Relaxed structures from a DFT study of one Co atom on free-standing graphene with a divacancy

They can include metastable forms and reference structures, such as a clean host or a free molecule. Learned potentials proposed many of the starting structures, and made any amorphous part.

A slab (C70Co, net moment 3 μB), relaxed in r2SCAN+rVV10:
71
Lattice="14.7285 0 0 -7.3642 12.7552 0 0 0 14" pbc="T T F"
C 9.214 0.349 6.731
C 4.281 0.363 6.743
C 6.749 0.354 6.722
C 1.863 1.787 6.747
C 4.301 1.777 6.725
C 6.759 1.771 6.718
C 9.218 1.762 6.729
C 0.614 2.508 6.745
C 3.085 2.495 6.72
C 5.533 2.482 6.713
C 7.99 2.473 6.718
C 10.456 2.466 6.736
C -1.828 3.89 6.733
C 0.617 3.92 6.715
C 3.077 3.91 6.707
C 5.531 3.895 6.704
C 7.987 3.891 6.71
C 10.446 3.89 6.723
C -0.613 4.614 6.716
C 1.846 4.621 6.705
C 4.3 4.608 6.702
C 6.76 4.6 6.702
C 9.217 4.598 6.712
C 11.668 4.6 6.72
C -3.07 6.024 6.709
C -0.619 6.034 6.704
C 1.839 6.03 6.699
C 4.294 6.023 6.699
C 6.756 6.017 6.7
C 9.209 6.016 6.707
C -1.848 6.74 6.707
C 0.606 6.738 6.7
C 3.067 6.732 6.699
C 5.523 6.726 6.7
C 7.981 6.721 6.705
C 10.431 6.732 6.71
C 3.061 8.147 6.702
C 5.515 8.135 6.705
C 7.975 8.141 6.718
C -4.307 8.156 6.722
C -1.856 8.158 6.712
C 0.601 8.156 6.702
C 4.285 8.845 6.707
C 6.745 8.835 6.716
C -3.085 8.865 6.724
C -0.626 8.864 6.71
C 1.831 8.861 6.704
C 9.189 8.866 6.736
C 6.747 10.247 6.748
C -3.095 10.29 6.737
C -0.629 10.283 6.718
C 1.828 10.273 6.713
C 4.277 10.26 6.721
C -1.856 10.993 6.73
C 0.603 10.985 6.718
C 3.061 10.978 6.726
C 5.499 10.968 6.75
C -1.853 12.406 6.731
C 0.613 12.401 6.722
C 3.081 12.393 6.743
C 11.695 0.335 6.769
C 1.832 0.398 6.808
C -0.574 1.787 6.804
C 11.678 1.76 6.759
C 12.921 2.459 6.763
C -5.56 10.297 6.766
C -4.317 10.995 6.761
C 7.934 10.97 6.81
C -4.333 12.42 6.768
C 5.531 12.357 6.812
Co 0 0.004 7.301

A slab (C70Co, net moment 1 μB), relaxed in r2SCAN+rVV10:
71
Lattice="14.7285 0 0 -7.3642 12.7552 0 0 0 14" pbc="T T F"
C 6.709 10.187 6.811
C 5.466 10.905 6.811
C 7.89 10.938 6.842
C 5.526 12.303 6.842
C 11.701 0.303 6.913
C 6.759 6.005 6.948
C 5.522 6.708 6.935
C 7.986 6.707 6.929
C 3.046 8.137 6.935
C 5.5 8.108 6.882
C 7.971 8.12 6.889
C 4.269 8.819 6.882
C 6.729 8.795 6.852
C 1.819 8.858 6.948
C 9.18 8.857 6.911
C 4.25 10.226 6.852
C -5.59 10.286 6.913
C 1.813 10.271 6.929
C 3.044 10.964 6.889
C 3.078 12.38 6.911
Co 14.727 -0.001 7.011
C 9.217 0.339 6.956
C 6.75 0.356 7.014
C 11.714 1.74 7.001
C 6.771 1.771 7.023
C 9.235 1.754 6.98
C 8.006 2.467 6.999
C 10.48 2.452 6.998
C 5.542 3.898 7.031
C 8.002 3.883 6.993
C 10.462 3.879 7.012
C 4.315 4.618 7.041
C 6.771 4.593 6.99
C 9.231 4.587 6.988
C 11.679 4.603 7.036
C -3.068 6.025 7.014
C 1.84 6.048 7.041
C 4.296 6.022 6.987
C 9.216 6.005 6.964
C 3.065 6.733 6.987
C 10.43 6.731 6.975
C -1.854 6.751 7.023
C 0.602 6.75 7.031
C -4.317 8.153 6.956
C -1.869 8.169 7
C 0.59 8.162 6.99
C -3.101 8.877 6.98
C -0.641 8.873 6.993
C -3.119 10.303 6.998
C -0.645 10.289 6.988
C -4.352 11.016 7.001
C -1.874 11.001 7.012
C 0.59 10.985 6.964
C -1.856 12.417 7.036
C 0.612 12.399 6.975
C 4.283 0.376 7.084
C 4.318 1.791 7.1
C 3.112 2.53 7.137
C 5.548 2.485 7.056
C 12.952 2.47 7.089
C -1.818 3.899 7.084
C 3.092 3.937 7.099
C 0.633 3.961 7.137
C -0.61 4.636 7.1
C 1.861 4.648 7.099
C -0.625 6.048 7.056
C -4.339 12.453 7.09
C 1.836 0.452 7.168
C -0.528 1.817 7.168
C 1.896 1.851 7.189
C 0.653 2.569 7.189
